Relaxed structures from a DFT study of a Si dangling bond (backed by three Si) near the interface of HfO2/SiO2 on Si(001)

They can include metastable forms and reference structures, such as a clean host or a free molecule. Learned potentials proposed many of the starting structures, and made any amorphous part.

A periodic cell (H3Hf33O130Si122, charge -1), relaxed in r2SCAN:
288
Lattice="10.8885 0 0 0 10.8885 0 1.0762 -0.3654 37.9438" pbc="T T T"
O 2.856 2.731 0.111
O 8.32 8.112 0.163
Si 9.463 9.269 0.248
Si 4.036 3.855 0.273
Si 1.595 1.736 0.405
Si 2.005 7.05 0.363
Si 4.104 9.387 0.405
Si 7.203 6.973 0.481
Si 7.512 1.799 0.557
Si 9.183 3.579 0.591
Si 0.243 8.149 1.529
Si 2.827 0.053 1.6
Si 5.675 2.781 1.641
Si 8.486 0.019 1.7
Si 3.03 5.464 1.706
Si 5.635 8.196 1.729
Si 0.105 2.767 1.84
Si 8.31 5.387 1.782
Si 4.271 1.379 2.966
Si 9.785 6.796 2.987
Si 1.53 9.533 2.988
Si 7.036 9.573 3.036
Si 6.928 4.105 3.147
Si 1.563 4.16 3.061
Si 4.345 6.804 3.117
Si 9.786 1.296 3.181
Si 5.629 0.026 4.372
Si 2.93 2.741 4.37
Si 8.35 2.707 4.431
Si 0.216 5.492 4.432
Si 2.914 8.19 4.376
Si 8.405 8.168 4.363
Si 5.647 5.468 4.526
Si 0.258 10.84 4.485
Si 1.607 1.374 5.785
Si 6.98 1.362 5.773
Si 4.253 4.084 5.797
Si 9.734 4.093 5.769
Si 1.57 6.848 5.776
Si 7.059 6.838 5.801
Si 4.285 9.543 5.757
Si 9.736 9.501 5.791
Si 8.359 -0.001 7.11
Si 0.214 2.731 7.131
Si 5.638 2.728 7.133
Si 2.912 5.476 7.132
Si 5.662 8.192 7.137
Si 2.953 0.019 7.158
Si 8.394 5.451 7.162
Si 0.208 8.163 7.16
Si 4.316 1.38 8.525
Si 9.713 1.362 8.475
Si 1.564 4.119 8.49
Si 6.998 4.08 8.495
Si 4.296 6.811 8.497
Si 9.745 6.813 8.536
Si 1.571 9.531 8.502
Si 7.026 9.549 8.506
Si 11.051 -0.019 9.832
Si 2.954 2.787 9.838
Si 5.693 0.027 9.876
Si 8.343 2.706 9.855
Si 5.65 5.44 9.864
Si 11.103 5.452 9.885
Si 2.958 8.19 9.866
Si 8.366 8.178 9.882
Si 1.564 1.376 11.074
Si 9.686 4.089 11.19
Si 1.59 6.829 11.225
Si 6.981 6.819 11.226
Si 4.357 9.544 11.22
Si 7.025 1.36 11.3
Si 4.318 4.1 11.284
Si 9.701 9.541 11.278
Si 2.982 0.11 12.422
Si 11.066 2.662 12.425
Si 2.98 5.53 12.613
Si 8.343 5.468 12.569
Si 11.121 8.191 12.588
Si 8.309 -0.052 12.718
Si 5.655 2.704 12.682
Si 5.696 8.201 12.652
Si 1.543 4.042 13.704
Si 1.694 9.615 13.756
Si 9.785 1.328 13.917
Si 9.731 6.832 13.931
Si 4.326 1.238 13.996
Si 7.009 4.125 14.016
Si 4.249 6.959 14.057
Si 6.927 9.536 14.202
Si 2.657 2.506 15.044
Si 10.945 5.192 15.057
Si 0.567 0.198 15.152
Si 8.735 2.983 15.171
Si 3.359 8.866 15.235
Si 5.853 5.785 15.289
Si 8.221 7.887 15.441
Si 5.156 10.485 15.525
O 1.566 1.413 15.607
O 9.852 4.095 15.678
O 7.07 6.769 15.76
H 0.843 5.815 16.146
O 3.058 3.348 16.389
O 8.19 2.21 16.51
O 11.198 10.272 16.565
O 5.124 5.41 16.707
O 2.485 8.662 16.67
O 8.902 8.116 16.944
Si 1.29 9.371 17.512
Si 2.594 3.397 17.929
O 6.479 3.559 17.918
Si 7.866 2.732 17.997
O 10.029 5.933 17.987
O 1.07 3.994 18.075
Si 5.311 4.658 18.106
Si 9.785 7.528 18.17
O 11.222 8.266 18.223
O 9.225 3.491 18.511
O 2.677 1.918 18.558
O 3.825 4.224 18.629
Si 10.503 4.514 18.625
O 1.956 10.266 18.697
O 7.478 1.517 18.97
O 5.933 5.59 19.289
Si 2.067 0.775 19.496
O 9.009 7.755 19.622
O 0.568 1.303 19.88
O 6.677 10.088 19.984
Si 7.541 0.563 20.247
O 10.725 4.764 20.207
O 9.132 0.262 20.462
Si 6.375 5.195 20.793
O 2.927 0.606 20.859
Si 10.401 1.048 21.045
O 7.822 4.549 21.088
Si 9.193 8 21.212
Hf 5.997 8.805 21.283
O 5.277 4.161 21.434
O 6.364 6.664 21.51
O 7.074 1.231 21.639
O 10.348 8.97 21.608
O 3.249 5.772 21.66
Hf 9.719 4.48 21.801
O 10.035 2.43 21.899
O 4.147 8.246 21.9
O 7.844 8.568 22.042
O 9.323 6.591 22.076
O 1.545 7.711 22.147
O 2.834 3.162 22.163
Si 3.881 4.377 22.183
O 11.069 0.3 22.326
Si 3.008 7.197 22.368
O 5.405 10.277 22.563
Hf 3.132 1.048 22.762
O 11.285 4.827 23.14
Hf 0.691 9.251 23.119
Hf 7.574 6.637 23.314
O 2.587 9.972 23.282
Hf 6.572 0.86 23.515
O 4.891 1.961 23.567
O 1.589 1.829 23.738
O 3.836 4.607 23.845
O 6.462 5.011 23.819
Hf 10.433 1.557 23.94
O 8.853 4.875 23.949
O 8.405 1.991 24.002
O 3.337 7.212 24.044
O 5.875 7.616 24.045
Hf 4.44 9.199 24.108
Hf 1.839 3.842 24.165
Hf 10.421 6.047 24.718
O 11.455 7.843 24.656
O 10.628 10.618 24.723
O 8.717 7.461 24.777
O 6.216 10.156 24.881
Hf 7.501 3.615 25.004
Hf 5.034 5.93 24.98
O 3.713 0.346 25.06
O 10.991 3.083 25.252
O 6.571 1.681 25.533
O 1.369 5.493 25.46
Hf 4.532 2.206 25.702
O 2.71 3.025 25.896
O 5.582 4.019 25.933
Hf 2.15 7.328 26
O 3.709 8.782 26.018
O 6.691 6.283 26.324
O 3.751 6.031 26.503
O 8.599 9.779 26.512
O 9.78 6.007 26.597
Hf 6.816 -0.231 26.74
O 1.451 0.785 26.843
Hf 8.291 7.594 26.769
Hf 10.518 10.432 26.776
O 7.989 3.766 26.901
O 1.276 9.131 26.861
Hf 3.019 10.484 26.892
O 9.919 1.462 27.029
Hf 0.933 2.725 27.145
O 4.684 0.908 27.347
O 6.485 8.835 27.548
Hf 6.502 4.924 27.886
O 9.967 7.954 28.01
O 1.937 6.914 28.063
O 7.258 1.144 28.181
O 10.383 3.924 28.193
O 2.23 3.803 28.312
Hf 8.87 2.505 28.369
O 4.895 3.687 28.46
Hf 3.373 5.482 28.486
O 8.017 6.179 28.543
Hf 9.949 5.865 28.738
O 5.216 6.404 28.841
O 2.768 9.728 28.859
O 10.613 10.343 28.864
Hf 0.827 8.522 28.966
Hf 5.588 1.888 29.194
O 0.917 1.877 29.341
O 7.291 3.477 29.397
Hf 5.755 8.344 29.378
O 5.401 10.501 29.657
O 3.717 1.518 29.888
O 11.061 6.946 30.102
Hf 2.348 2.982 30.191
O 9.27 1.888 30.264
O 2.894 5.125 30.373
O 7.37 8.216 30.357
Hf 3.595 10.375 30.514
Hf 10.891 0.499 30.574
O 9.53 4.672 30.731
O 4.397 8.484 30.882
O 0.914 9.37 30.875
O 5.842 2.509 31.23
Hf 7.92 3.252 31.386
O 1.934 0.865 31.596
O 1.047 3.695 31.647
Si 7.702 8.412 31.927
Si 10.568 4.511 31.95
O 3.496 3.39 32.06
O 7.063 4.936 32.064
Hf 11.157 7.877 32.13
O 2.386 7.22 32.248
O 9.164 7.849 32.184
O 9.873 0.099 32.266
O 7.455 9.959 32.302
Si 4.822 2.605 32.505
Hf 2.505 5.192 32.453
O 7.8 1.713 32.615
O 11.227 5.823 32.611
O 6.494 7.597 32.745
O 3.197 9.844 32.691
Si 8.401 0.254 32.913
O 4.248 1.121 32.87
O 4.716 5.952 32.933
Hf 4.046 7.96 32.95
Si 2.733 0.482 32.985
O 9.749 3.6 33.054
Si 6.366 5.944 33.083
O 5.432 3.319 33.837
O 11.181 8.728 33.917
O 1.911 0.784 34.305
O 2.431 5.208 34.412
O 8.253 0.073 34.535
O 7.176 5.841 34.495
Si 9.971 3.445 34.718
O 3.404 7.625 34.804
O 11.497 2.889 35.052
O 8.773 2.517 35.239
O 9.244 7.472 35.222
O 3.475 2.544 35.309
O 9.627 4.921 35.266
Si 1.944 1.961 35.435
Si 5.103 2.801 35.368
Si 2.431 6.461 35.435
Si 10.741 8.145 35.352
O 6.187 1.571 35.506
Si 8.473 6.066 35.465
Si 7.801 1.247 35.552
O 11.809 6.984 35.708
O 5.433 3.809 36.606
O 10.798 9.227 36.589
O 1.854 1.272 36.895
O 2.857 5.895 36.895
O 8.151 0.788 37.047
O 7.853 5.998 36.961
H 5.827 9.593 37.135
H 10.736 3.63 37.199
O 4.1 7.886 37.863

A periodic cell (H3Hf33O130Si122, net moment 1 μB), relaxed in r2SCAN:
288
Lattice="10.8885 0 0 0 10.8885 0 1.0762 -0.3654 37.9438" pbc="T T T"
O 2.857 2.736 0.126
O 8.319 8.12 0.179
Si 9.464 9.274 0.245
Si 4.037 3.86 0.27
Si 1.594 1.74 0.402
Si 2.007 7.053 0.358
Si 4.105 9.393 0.4
Si 7.515 1.804 0.55
Si 7.203 6.977 0.479
Si 9.185 3.585 0.587
Si 0.245 8.153 1.524
Si 2.828 0.057 1.597
Si 5.678 2.786 1.636
Si 8.488 0.026 1.697
Si 3.033 5.469 1.703
Si 5.635 8.201 1.726
Si 0.104 2.772 1.838
Si 8.311 5.391 1.78
Si 4.274 1.384 2.959
Si 9.787 6.801 2.981
Si 1.532 9.537 2.982
Si 7.037 9.58 3.03
Si 6.929 4.109 3.143
Si 1.564 4.165 3.055
Si 4.345 6.81 3.113
Si 9.786 1.301 3.178
Si 5.631 0.033 4.368
Si 2.931 2.745 4.361
Si 8.351 2.712 4.426
Si 0.217 5.496 4.426
Si 2.914 8.195 4.371
Si 8.406 8.173 4.354
Si 5.647 5.473 4.519
Si 0.259 10.843 4.479
Si 4.287 9.549 5.75
Si 1.609 1.378 5.775
Si 6.982 1.369 5.769
Si 4.253 4.088 5.789
Si 9.735 4.098 5.762
Si 7.06 6.843 5.791
Si 1.57 6.852 5.77
Si 9.736 9.505 5.783
Si 2.953 0.024 7.148
Si 8.361 0.003 7.102
Si 0.216 2.734 7.12
Si 5.637 2.736 7.127
Si 2.911 5.478 7.124
Si 5.662 8.197 7.126
Si 8.394 5.456 7.151
Si 0.206 8.166 7.153
Si 4.315 1.385 8.515
Si 9.716 1.367 8.464
Si 1.563 4.121 8.483
Si 6.999 4.089 8.487
Si 4.295 6.816 8.484
Si 9.744 6.814 8.528
Si 1.572 9.535 8.49
Si 7.027 9.553 8.495
Si 11.056 -0.015 9.819
Si 8.348 2.714 9.842
Si 2.954 2.789 9.83
Si 5.693 0.03 9.863
Si 11.099 5.45 9.878
Si 5.649 5.452 9.854
Si 2.953 8.188 9.853
Si 8.364 8.182 9.871
Si 1.557 1.387 11.067
Si 9.682 4.092 11.19
Si 1.585 6.827 11.214
Si 6.987 6.822 11.221
Si 4.354 9.546 11.2
Si 7.028 1.365 11.28
Si 4.317 4.111 11.266
Si 9.706 9.541 11.258
Si 2.961 0.093 12.403
Si 11.059 2.663 12.428
Si 2.965 5.519 12.602
Si 8.339 5.467 12.573
Si 5.676 8.194 12.64
Si 11.106 8.178 12.575
Si 8.334 -0.029 12.689
Si 5.681 2.737 12.653
Si 1.529 4.045 13.709
Si 1.659 9.613 13.746
Si 4.284 1.323 13.93
Si 9.787 1.333 13.927
Si 9.735 6.818 13.934
Si 7.015 4.127 14.03
Si 4.252 6.919 14.049
Si 7.02 9.49 14.155
Si 2.624 2.524 15.069
Si 10.941 5.186 15.075
Si 0.556 0.191 15.169
Si 8.73 2.973 15.191
Si 3.264 8.765 15.216
Si 5.073 10.37 15.16
Si 5.85 5.77 15.315
Si 8.246 7.85 15.465
O 1.57 1.394 15.613
O 9.847 4.088 15.683
O 7.058 6.774 15.768
H 0.844 5.813 16.156
O 3.05 3.345 16.406
O 8.178 2.194 16.518
O 11.196 10.255 16.57
O 5.109 5.416 16.722
O 2.482 8.652 16.686
O 8.911 8.106 16.953
Si 1.282 9.367 17.539
O 6.471 3.558 17.891
Si 7.856 2.726 18.012
Si 2.586 3.392 17.956
O 10.028 5.922 17.986
O 1.063 3.986 18.079
Si 5.309 4.657 18.125
Si 9.785 7.512 18.197
O 11.223 8.253 18.232
O 9.219 3.482 18.506
O 2.676 1.905 18.561
O 3.822 4.219 18.639
Si 10.497 4.506 18.647
O 1.967 10.267 18.697
O 7.444 1.513 18.972
O 5.944 5.583 19.294
Si 2.068 0.771 19.522
O 9.002 7.748 19.628
O 0.566 1.29 19.887
O 6.665 10.083 19.984
O 10.721 4.762 20.217
Si 7.531 0.557 20.257
O 9.128 0.269 20.439
Si 6.384 5.199 20.808
O 2.933 0.598 20.871
Si 10.39 1.046 21.053
O 7.828 4.542 21.081
Si 9.195 8.003 21.222
Hf 5.996 8.812 21.314
O 5.282 4.166 21.438
O 6.38 6.673 21.509
O 7.076 1.223 21.649
O 10.365 8.966 21.582
O 3.251 5.77 21.661
Hf 9.716 4.478 21.827
O 10.031 2.431 21.896
O 4.144 8.244 21.879
O 9.321 6.593 22.078
O 1.546 7.707 22.15
O 7.856 8.583 22.052
O 2.847 3.155 22.167
Si 3.886 4.377 22.192
O 11.044 0.294 22.334
Si 3.01 7.197 22.368
O 5.389 10.291 22.576
Hf 3.145 1.047 22.785
O 11.29 4.827 23.144
Hf 0.69 9.246 23.122
Hf 7.58 6.65 23.331
O 2.581 9.968 23.285
Hf 6.575 0.862 23.535
O 4.899 1.971 23.582
O 1.588 1.825 23.733
O 3.837 4.613 23.849
O 6.467 5.022 23.817
O 8.857 4.877 23.948
Hf 10.432 1.552 23.954
O 8.406 1.995 24.004
O 3.343 7.22 24.044
O 5.877 7.629 24.036
Hf 4.434 9.207 24.124
Hf 1.842 3.84 24.172
Hf 10.426 6.045 24.731
O 11.459 7.84 24.658
O 10.631 10.614 24.73
O 8.727 7.465 24.786
O 6.217 10.159 24.89
Hf 7.5 3.619 25.009
Hf 5.037 5.937 24.981
O 3.713 0.347 25.054
O 10.995 3.084 25.256
O 6.578 1.683 25.544
O 1.376 5.492 25.465
Hf 4.538 2.211 25.718
O 2.713 3.022 25.897
O 5.584 4.023 25.927
Hf 2.153 7.328 26.007
O 3.712 8.784 26.027
O 6.696 6.284 26.32
O 3.756 6.034 26.505
O 8.599 9.78 26.52
O 9.785 6.005 26.606
Hf 6.815 -0.234 26.755
O 1.451 0.786 26.845
Hf 8.294 7.597 26.781
Hf 10.518 10.431 26.785
O 7.992 3.768 26.902
O 1.276 9.13 26.864
Hf 3.016 10.485 26.901
O 9.919 1.463 27.03
Hf 0.934 2.725 27.154
O 4.686 0.901 27.349
O 6.49 8.827 27.554
Hf 6.505 4.926 27.888
O 9.969 7.955 28.017
O 1.94 6.914 28.067
O 7.261 1.143 28.188
O 10.385 3.924 28.199
O 2.235 3.801 28.315
Hf 8.871 2.505 28.374
O 4.9 3.678 28.449
Hf 3.374 5.481 28.489
O 8.018 6.182 28.545
Hf 9.95 5.864 28.747
O 5.219 6.399 28.844
O 2.767 9.73 28.862
O 10.615 10.344 28.869
Hf 0.829 8.522 28.972
Hf 5.592 1.889 29.2
O 0.919 1.877 29.343
O 7.293 3.48 29.399
Hf 5.759 8.338 29.384
O 5.403 10.496 29.656
O 3.721 1.517 29.892
O 11.064 6.946 30.108
Hf 2.35 2.98 30.196
O 9.272 1.89 30.268
O 2.899 5.122 30.376
O 7.374 8.213 30.363
Hf 3.599 10.373 30.516
Hf 10.893 0.499 30.579
O 9.531 4.675 30.735
O 4.398 8.481 30.884
O 0.916 9.371 30.88
O 5.845 2.511 31.233
Hf 7.922 3.254 31.39
O 1.936 0.868 31.599
O 1.048 3.698 31.649
Si 7.704 8.412 31.933
Si 10.57 4.514 31.953
O 3.496 3.39 32.065
O 7.065 4.937 32.069
Hf 11.158 7.877 32.132
O 9.165 7.851 32.194
O 9.874 0.1 32.27
O 2.388 7.221 32.252
O 7.455 9.96 32.305
Si 4.824 2.606 32.507
Hf 2.508 5.194 32.454
O 7.802 1.716 32.622
O 11.229 5.824 32.617
O 3.2 9.846 32.693
O 6.494 7.598 32.751
Si 8.401 0.255 32.914
O 4.251 1.123 32.877
O 4.716 5.952 32.938
Si 2.736 0.483 32.987
Hf 4.048 7.962 32.952
O 9.751 3.602 33.057
Si 6.367 5.946 33.086
O 5.434 3.321 33.84
O 11.188 8.728 33.922
O 1.914 0.785 34.308
O 2.429 5.207 34.416
O 8.254 0.073 34.538
O 7.176 5.842 34.5
Si 9.972 3.447 34.718
O 3.405 7.626 34.809
O 11.497 2.891 35.059
O 8.776 2.52 35.247
O 9.247 7.474 35.232
O 3.477 2.546 35.32
O 9.629 4.921 35.272
Si 1.945 1.965 35.433
Si 5.104 2.803 35.367
Si 2.432 6.462 35.434
Si 10.745 8.146 35.352
Si 7.802 1.249 35.55
O 6.188 1.574 35.515
Si 8.475 6.067 35.463
O 11.813 6.988 35.723
O 5.433 3.812 36.608
O 10.798 9.231 36.592
O 1.853 1.277 36.898
O 2.861 5.894 36.897
O 8.151 0.788 37.049
O 7.855 6 36.964
H 5.831 9.6 37.134
H 10.748 3.643 37.202
O 4.1 7.892 37.867

A periodic cell (H3Hf33O130Si122, charge +1), relaxed in r2SCAN:
288
Lattice="10.8885 0 0 0 10.8885 0 1.0762 -0.3654 37.9438" pbc="T T T"
O 2.847 2.749 0.148
O 8.308 8.135 0.199
Si 9.46 9.282 0.237
Si 4.032 3.869 0.264
Si 2.002 7.059 0.349
Si 1.585 1.749 0.398
Si 4.099 9.404 0.393
Si 7.511 1.813 0.541
Si 7.195 6.985 0.473
Si 9.181 3.596 0.579
Si 0.239 8.159 1.52
Si 2.821 0.067 1.593
Si 5.673 2.794 1.632
Si 8.484 0.037 1.693
Si 3.028 5.479 1.702
Si 5.627 8.213 1.724
Si 0.094 2.782 1.837
Si 8.304 5.399 1.777
Si 4.266 1.394 2.952
Si 1.557 4.176 3.048
Si 9.779 6.81 2.974
Si 1.522 9.546 2.975
Si 7.03 9.595 3.023
Si 6.92 4.12 3.138
Si 4.334 6.823 3.11
Si 9.776 1.313 3.176
Si 8.397 8.183 4.346
Si 5.622 0.048 4.365
Si 8.341 2.725 4.424
Si 2.923 2.754 4.356
Si 0.207 5.506 4.421
Si 2.901 8.207 4.37
Si 0.25 -0.036 4.472
Si 5.637 5.483 4.515
Si 4.278 9.56 5.741
Si 1.598 1.389 5.766
Si 6.968 1.389 5.768
Si 4.24 4.099 5.784
Si 9.727 4.108 5.756
Si 1.555 6.863 5.767
Si 7.049 6.854 5.782
Si 9.724 9.517 5.774
Si 2.944 0.034 7.138
Si 8.346 0.015 7.091
Si 0.206 2.743 7.115
Si 5.627 2.761 7.134
Si 2.896 5.487 7.119
Si 8.383 5.468 7.145
Si 5.652 8.206 7.12
Si 11.076 8.179 7.152
Si 4.304 1.393 8.505
Si 9.703 1.373 8.451
Si 1.553 4.128 8.478
Si 6.997 4.115 8.496
Si 4.286 6.821 8.473
Si 9.73 6.816 8.526
Si 1.566 9.544 8.477
Si 7.018 9.561 8.484
Si 11.043 -0.009 9.798
Si 8.345 2.724 9.841
Si 2.947 2.796 9.822
Si 2.937 8.185 9.839
Si 5.686 0.039 9.852
Si 5.64 5.488 9.873
Si 11.084 5.453 9.876
Si 8.349 8.196 9.874
Si 1.515 1.416 11.044
Si 9.651 4.12 11.194
Si 1.571 6.828 11.207
Si 9.711 9.544 11.241
Si 4.314 9.572 11.169
Si 7.018 1.374 11.268
Si 4.311 4.116 11.257
Si 6.972 6.87 11.253
Si 2.899 0.099 12.361
Si 11.037 2.683 12.433
Si 5.684 2.752 12.644
Si 2.949 5.506 12.586
Si 8.309 5.479 12.596
Si 11.091 8.172 12.572
Si 8.352 -0.012 12.66
Si 5.604 8.274 12.706
Si 1.551 4.017 13.711
Si 1.659 9.591 13.734
Si 4.284 1.294 13.863
Si 9.803 1.317 13.926
Si 9.757 6.783 13.939
Si 7.023 4.104 14.053
Si 4.24 6.861 14.058
Si 7.154 9.492 14.184
Si 5.058 10.215 14.84
Si 2.632 2.485 15.083
Si 10.968 5.151 15.09
Si 0.561 0.157 15.178
Si 8.743 2.941 15.209
Si 3.228 8.679 15.204
Si 5.857 5.745 15.333
Si 8.292 7.796 15.491
O 1.567 1.369 15.609
O 9.857 4.065 15.678
O 7.044 6.788 15.748
H 0.86 5.796 16.167
O 3.074 3.304 16.405
O 8.197 2.156 16.528
O 11.198 10.224 16.573
O 5.109 5.417 16.735
O 2.504 8.666 16.688
O 8.936 8.065 16.969
Si 1.289 9.354 17.561
O 6.503 3.565 17.846
Si 7.87 2.709 18.024
Si 2.607 3.36 17.966
O 10.054 5.888 17.986
O 1.085 3.96 18.071
Si 5.331 4.642 18.136
Si 9.812 7.473 18.222
O 11.25 8.216 18.227
O 9.244 3.452 18.499
O 2.695 1.871 18.555
O 3.846 4.187 18.634
Si 10.521 4.474 18.663
O 1.97 10.255 18.707
O 7.419 1.515 18.985
O 5.965 5.563 19.299
Si 2.083 0.758 19.546
O 9.023 7.722 19.634
O 0.585 1.289 19.897
O 6.676 10.07 19.986
O 10.746 4.735 20.225
Si 7.539 0.545 20.266
O 9.143 0.276 20.409
Si 6.404 5.19 20.821
O 2.954 0.581 20.882
Si 10.397 1.042 21.058
O 7.849 4.529 21.073
Si 9.213 7.994 21.233
Hf 6.007 8.809 21.334
O 5.297 4.159 21.442
O 6.403 6.668 21.508
O 10.388 8.959 21.564
O 7.099 1.203 21.662
O 3.265 5.758 21.662
Hf 9.73 4.469 21.844
O 10.037 2.425 21.898
O 4.153 8.232 21.857
O 9.337 6.585 22.082
O 1.558 7.696 22.148
O 7.877 8.58 22.057
O 2.867 3.142 22.169
Si 3.901 4.368 22.199
O 11.038 0.282 22.338
Si 3.024 7.189 22.365
O 5.391 10.29 22.585
Hf 3.165 1.039 22.805
O 11.305 4.82 23.146
Hf 0.702 9.235 23.122
Hf 7.596 6.649 23.341
O 2.59 9.957 23.287
Hf 6.589 0.854 23.553
O 4.917 1.97 23.592
O 1.596 1.816 23.732
O 6.481 5.021 23.816
O 3.848 4.607 23.853
O 8.871 4.87 23.947
Hf 10.442 1.541 23.965
O 8.417 1.989 24.01
O 3.359 7.218 24.04
O 5.889 7.631 24.026
Hf 4.441 9.204 24.136
Hf 1.855 3.831 24.178
Hf 10.44 6.036 24.74
O 11.472 7.831 24.657
O 10.643 10.603 24.734
O 8.743 7.461 24.79
O 6.224 10.153 24.9
Hf 7.51 3.614 25.014
Hf 5.048 5.934 24.982
O 3.72 0.345 25.051
O 11.007 3.079 25.258
O 1.39 5.484 25.469
O 6.591 1.678 25.555
Hf 4.551 2.21 25.73
O 2.724 3.014 25.901
O 5.595 4.021 25.924
Hf 2.163 7.322 26.011
O 3.722 8.779 26.032
O 6.706 6.28 26.317
O 3.768 6.031 26.505
O 8.606 9.775 26.523
O 9.797 5.998 26.61
Hf 6.823 -0.242 26.767
O 1.458 0.781 26.847
Hf 8.304 7.594 26.787
Hf 10.524 10.425 26.79
O 8.002 3.765 26.905
O 1.284 9.124 26.866
Hf 3.021 10.481 26.904
O 9.926 1.459 27.029
Hf 0.941 2.72 27.159
O 4.694 0.892 27.352
O 6.501 8.816 27.559
Hf 6.513 4.922 27.889
O 9.978 7.95 28.019
O 1.948 6.907 28.068
O 7.269 1.136 28.197
O 10.392 3.918 28.204
O 2.244 3.794 28.319
Hf 8.878 2.5 28.377
O 4.908 3.668 28.442
Hf 3.382 5.474 28.49
O 8.026 6.179 28.545
Hf 9.958 5.859 28.751
O 5.227 6.39 28.846
O 2.773 9.726 28.862
O 10.622 10.339 28.872
Hf 0.839 8.518 28.974
Hf 5.598 1.884 29.203
O 0.924 1.871 29.345
O 7.299 3.476 29.401
Hf 5.766 8.331 29.388
O 5.408 10.487 29.656
O 3.729 1.513 29.897
O 11.071 6.944 30.113
Hf 2.354 2.974 30.2
O 9.278 1.888 30.273
O 2.906 5.118 30.377
O 7.381 8.208 30.368
Hf 3.604 10.368 30.516
Hf 10.898 0.496 30.582
O 9.535 4.674 30.738
O 4.402 8.476 30.888
O 0.925 9.369 30.882
O 5.85 2.508 31.236
Hf 7.926 3.252 31.39
O 1.942 0.868 31.603
O 1.053 3.698 31.651
Si 7.708 8.412 31.936
Si 10.575 4.514 31.955
O 3.499 3.387 32.069
O 7.069 4.934 32.072
Hf 11.162 7.875 32.129
O 9.17 7.851 32.203
O 9.879 0.097 32.274
O 2.392 7.22 32.255
O 7.457 9.96 32.308
Si 4.828 2.605 32.507
Hf 2.512 5.193 32.452
O 7.808 1.717 32.63
O 11.233 5.824 32.621
O 3.207 9.846 32.697
O 6.498 7.597 32.754
Si 8.405 0.253 32.914
O 4.256 1.125 32.89
O 4.719 5.95 32.941
Si 2.743 0.483 32.989
Hf 4.053 7.961 32.95
O 9.756 3.603 33.061
Si 6.369 5.945 33.085
O 5.436 3.324 33.842
O 11.197 8.725 33.925
O 1.919 0.786 34.311
O 2.427 5.205 34.418
O 8.257 0.072 34.541
O 7.177 5.841 34.502
Si 9.973 3.449 34.718
O 3.41 7.626 34.815
O 11.498 2.894 35.068
O 9.251 7.475 35.242
O 3.479 2.548 35.334
O 8.781 2.521 35.257
O 9.63 4.921 35.282
Si 10.75 8.144 35.349
Si 1.946 1.968 35.429
Si 5.105 2.805 35.363
Si 2.434 6.462 35.428
Si 7.803 1.251 35.544
O 6.19 1.579 35.523
Si 8.477 6.068 35.459
O 11.818 6.993 35.739
O 5.43 3.814 36.611
O 10.795 9.235 36.592
O 1.849 1.283 36.901
O 2.865 5.892 36.898
O 7.854 6.006 36.965
O 8.147 0.789 37.05
H 5.826 9.612 37.129
H 10.756 3.663 37.203
O 4.091 7.903 37.873
